Relaxed structures: R-3m Ba3As2O8(01-12) on I-42d CuGaSe2(110)

2 cells of Ba3As2O8(01-12) on 2 of CuGaSe2(110), with [01-1-1] along [1-10]; the film is strained by +1.3% and −4.0% in the plane and +0.9% along its normal. The learned potential PET-MAD placed the film on the substrate, for up to three pairs of terminations. DFT then relaxed up to 6 Å on each side of the interface, with the rest of the substrate held and the rest of the film rigid, and the same atoms of each slab alone.

The strained slab of R-3m Ba3As2O8(01-12) alone (16 As, 24 Ba and 64 O atoms), relaxed in r2SCAN+rVV10:
104
Lattice="4.6083 6.4309 0 -8.9742 6.4309 0 0 0 32" pbc="T T F"
O -3.67 3.672 7.022
O -8.156 6.88 7.021
Ba -1.893 1.507 7.498
Ba -6.384 4.719 7.499
O -1.901 5.775 7.779
O -6.366 8.968 7.763
As -7.482 7.825 8.249
As -3.002 4.613 8.255
O 0.194 2.098 9.124
O -4.303 5.301 9.139
O 2.845 5.888 9.092
O 0.681 7.482 9.107
O -1.644 9.101 9.097
O -3.808 10.693 9.107
O -2.156 3.574 9.332
Ba 0.336 4.828 9.265
O -6.648 6.788 9.336
Ba -4.147 8.034 9.258
As -0.604 8.119 9.993
As -5.094 11.333 9.989
O -1.475 6.857 10.711
O -5.971 10.073 10.703
Ba -1.944 1.514 11.103
Ba -6.433 4.728 11.103
O 0.066 9.095 11.224
O -4.425 12.309 11.221
O -0.274 3.824 11.668
O -4.761 7.04 11.667
Ba -2.88 4.946 11.817
Ba -7.365 8.161 11.814
O 1.294 6.051 12.208
O -3.194 9.268 12.21
As 0.407 4.796 12.887
As -4.08 8.011 12.887
O -0.488 1.227 13.587
O -2.696 2.767 13.571
O -4.975 4.442 13.587
O -7.183 5.983 13.571
Ba -0.596 8.136 13.735
Ba -5.083 11.352 13.735
O 1.385 3.857 13.895
O -0.823 5.397 13.881
O -3.102 7.073 13.895
O -5.31 8.613 13.881
As -1.719 1.828 14.581
As -6.206 5.043 14.581
O 1.964 7.022 15.276
O -2.523 10.237 15.276
Ba -2.923 4.883 15.604
Ba -7.411 8.098 15.604
O -1.011 2.79 15.797
O -5.498 6.005 15.797
O -1.296 7.187 16.221
O -5.783 10.402 16.221
Ba 0.619 5.093 16.414
Ba -3.868 8.309 16.414
O 0.335 9.387 16.741
O -4.152 12.602 16.741
As -0.587 8.148 17.437
As -5.074 11.364 17.437
O 0.798 2.904 18.122
O -1.481 4.579 18.138
O -3.689 6.119 18.122
O -5.968 7.794 18.138
Ba -1.71 1.842 18.285
Ba -6.197 5.058 18.285
O 2.67 5.534 18.431
O 0.392 7.209 18.446
O -1.817 8.749 18.431
O -4.095 10.425 18.446
As -2.712 5.18 19.131
As -7.199 8.396 19.131
O -3.601 3.918 19.799
O -8.088 7.134 19.799
Ba 0.573 5.034 20.191
Ba -3.914 8.25 20.191
O -2.034 6.146 20.359
O -6.521 9.362 20.359
O 2.227 7.332 20.8
O -2.26 10.548 20.8
Ba -0.357 8.466 20.916
Ba -4.844 11.681 20.916
O -0.795 3.112 21.287
O -5.282 6.327 21.287
As -1.686 1.875 22.023
As -6.173 5.09 22.023
O 2.077 4.751 22.767
Ba -2.692 5.216 22.79
O -0.174 6.36 22.765
O -2.41 7.967 22.767
Ba -7.179 8.432 22.79
O -4.661 9.576 22.765
O -0.654 0.879 22.916
O -2.96 2.534 22.913
O -5.141 4.095 22.916
O -7.447 5.749 22.913
As 0.79 5.332 23.748
As -3.697 8.547 23.748
O -0.145 4.023 24.199
O -4.632 7.239 24.199
Ba -0.366 8.457 24.502
Ba -4.853 11.672 24.502
O 1.463 6.274 24.985
O -3.024 9.489 24.985
